Relaxed structures: Ru(0001) on SrHfO3(001) (orthorhombic perovskite structure)

The metal film is strained to fit the substrate, and the learned potential PET-MAD placed it. DFT then relaxed the substrate's upper half and the film's two nearest planes, with the rest of the film rigid.

The strained film alone (60 Ru atoms), relaxed in r2SCAN+rVV10:
60
Lattice="0 8.1393 0 -11.5621 0 0 0 0 29.8535" pbc="T T F"
Ru -2.069 1.167 17.945
Ru -8.996 1.742 17.942
Ru -2.074 3.879 17.945
Ru -8.995 4.456 17.945
Ru -2.072 6.593 17.946
Ru -8.999 7.167 17.945
Ru -6.741 0.532 17.96
Ru -4.408 2.208 17.959
Ru -11.382 2.673 17.961
Ru -6.741 3.246 17.959
Ru -4.412 4.919 17.959
Ru -11.382 5.388 17.964
Ru -6.745 5.958 17.959
Ru -4.408 7.636 17.959
Ru -11.38 8.099 17.966
Ru -9.786 0.306 20.011
Ru -5.171 0.825 20.007
Ru -0.562 1.327 20.011
Ru -7.498 1.883 20.012
Ru -2.852 2.468 20.009
Ru -9.785 3.024 20.006
Ru -5.169 3.539 20.007
Ru -0.563 4.039 20.011
Ru -7.496 4.597 20.012
Ru -2.853 5.181 20.009
Ru -9.784 5.736 20.008
Ru -5.17 6.251 20.006
Ru -0.562 6.752 20.012
Ru -7.495 7.31 20.012
Ru -2.853 7.894 20.01
Ru -11.338 0.043 22.138
Ru -6.713 0.585 22.138
Ru -2.088 1.128 22.138
Ru -9.025 1.671 22.138
Ru -4.4 2.213 22.138
Ru -11.338 2.756 22.138
Ru -6.713 3.298 22.138
Ru -2.088 3.841 22.138
Ru -9.025 4.384 22.138
Ru -4.4 4.926 22.138
Ru -11.338 5.469 22.138
Ru -6.713 6.011 22.138
Ru -2.088 6.554 22.138
Ru -9.025 7.097 22.138
Ru -4.4 7.639 22.138
Ru -9.796 0.224 24.266
Ru -5.171 0.766 24.266
Ru -0.546 1.309 24.266
Ru -7.484 1.851 24.266
Ru -2.859 2.394 24.266
Ru -9.796 2.937 24.266
Ru -5.171 3.479 24.266
Ru -0.546 4.022 24.266
Ru -7.484 4.565 24.266
Ru -2.859 5.107 24.266
Ru -9.796 5.65 24.266
Ru -5.171 6.192 24.266
Ru -0.546 6.735 24.266
Ru -7.484 7.278 24.266
Ru -2.859 7.82 24.266

The substrate's slab alone (16 Hf, 48 O and 16 Sr atoms), relaxed in r2SCAN+rVV10:
80
Lattice="0 8.1393 0 -11.5621 0 0 0 0 29.8535" pbc="T T F"
O -7.68 4.115 5.5
O -1.899 4.115 5.5
O -7.68 8.093 5.5
O -1.899 8.093 5.5
O -11.361 2.034 6.038
O -5.58 2.034 6.038
Sr -8.813 2.035 6.189
Sr -3.032 2.035 6.189
Sr -8.831 6.104 6.349
Sr -3.05 6.104 6.349
Hf -6.023 0.048 6.476
Hf -0.241 0.048 6.476
Hf -6.023 4.021 6.476
Hf -0.242 4.021 6.476
O -11.417 6.104 6.472
O -5.636 6.104 6.472
O -9.907 0.17 7.608
O -4.126 0.17 7.608
O -9.907 3.899 7.608
O -4.126 3.899 7.608
O -6.919 0.25 8.194
O -1.138 0.25 8.194
O -6.919 3.819 8.194
O -1.138 3.819 8.194
O -8.516 6.104 8.876
O -2.735 6.104 8.876
Sr -11.401 2.034 9.342
Sr -5.62 2.034 9.342
Hf -8.727 4.086 9.261
Hf -2.946 4.086 9.261
Sr -5.932 6.104 9.323
Sr -0.151 6.104 9.323
Hf -8.727 8.123 9.261
Hf -2.946 8.123 9.261
O -8.773 2.035 9.633
O -2.991 2.035 9.633
O -10.305 4.371 10.546
O -4.524 4.371 10.546
O -10.305 7.838 10.546
O -4.524 7.838 10.546
O -7.424 4.354 10.942
O -1.643 4.354 10.942
O -7.424 7.855 10.942
O -1.643 7.855 10.942
O -5.87 2.035 11.835
O -0.089 2.035 11.835
Sr -8.508 2.035 12.122
Sr -2.727 2.035 12.122
Sr -8.823 6.104 12.148
Sr -3.042 6.104 12.148
Hf -5.833 4.083 12.213
Hf -0.052 4.083 12.213
Hf -5.833 8.126 12.213
Hf -0.052 8.126 12.213
O -11.408 6.104 12.589
O -5.627 6.104 12.589
O -9.801 0.246 13.274
O -4.02 0.246 13.274
O -9.801 3.824 13.274
O -4.02 3.824 13.274
O -7.003 0.173 13.871
O -1.222 0.173 13.871
O -7.003 3.896 13.871
O -1.222 3.896 13.871
Hf -8.906 0.048 14.992
Hf -3.125 0.048 14.992
Hf -8.906 4.021 14.993
Hf -3.125 4.021 14.993
O -8.52 6.104 14.992
O -2.739 6.104 14.992
Sr -5.933 6.104 15.121
Sr -0.152 6.104 15.121
Sr -5.918 2.035 15.298
Sr -0.137 2.035 15.298
O -8.467 2.035 15.433
O -2.686 2.035 15.433
O -10.561 4.117 15.972
O -4.779 4.117 15.972
O -10.561 8.092 15.972
O -4.78 8.092 15.972

The strained film alone (60 Ru atoms), relaxed in r2SCAN+rVV10:
60
Lattice="0 8.1393 0 -11.5621 0 0 0 0 29.8535" pbc="T T F"
Ru -6.711 0.283 18.243
Ru -2.086 0.825 18.243
Ru -9.023 1.368 18.243
Ru -4.398 1.911 18.243
Ru -11.336 2.453 18.243
Ru -6.711 2.996 18.243
Ru -2.086 3.538 18.243
Ru -9.023 4.081 18.243
Ru -4.398 4.624 18.243
Ru -11.336 5.166 18.243
Ru -6.711 5.709 18.243
Ru -2.086 6.252 18.243
Ru -9.023 6.794 18.243
Ru -4.398 7.337 18.243
Ru -11.336 7.879 18.243
Ru -5.159 0.528 20.299
Ru -0.534 1.071 20.299
Ru -7.471 1.613 20.299
Ru -2.846 2.156 20.299
Ru -9.784 2.699 20.299
Ru -5.159 3.241 20.299
Ru -0.534 3.784 20.299
Ru -7.471 4.326 20.299
Ru -2.846 4.869 20.299
Ru -9.784 5.412 20.299
Ru -5.159 5.954 20.299
Ru -0.534 6.497 20.299
Ru -7.471 7.04 20.299
Ru -2.846 7.582 20.299
Ru -9.784 8.125 20.299
Ru -6.699 0.289 22.426
Ru -2.074 0.832 22.426
Ru -9.012 1.374 22.426
Ru -4.387 1.917 22.426
Ru -11.324 2.459 22.426
Ru -6.699 3.002 22.426
Ru -2.074 3.545 22.426
Ru -9.012 4.087 22.426
Ru -4.387 4.63 22.426
Ru -11.324 5.172 22.426
Ru -6.699 5.715 22.426
Ru -2.074 6.258 22.426
Ru -9.012 6.8 22.426
Ru -4.387 7.343 22.426
Ru -11.324 7.886 22.426
Ru -5.158 0.47 24.554
Ru -0.533 1.012 24.554
Ru -7.47 1.555 24.554
Ru -2.845 2.098 24.554
Ru -9.783 2.64 24.554
Ru -5.158 3.183 24.554
Ru -0.533 3.726 24.554
Ru -7.47 4.268 24.554
Ru -2.845 4.811 24.554
Ru -9.783 5.353 24.554
Ru -5.158 5.896 24.554
Ru -0.533 6.439 24.554
Ru -7.47 6.981 24.554
Ru -2.845 7.524 24.554
Ru -9.783 8.066 24.554
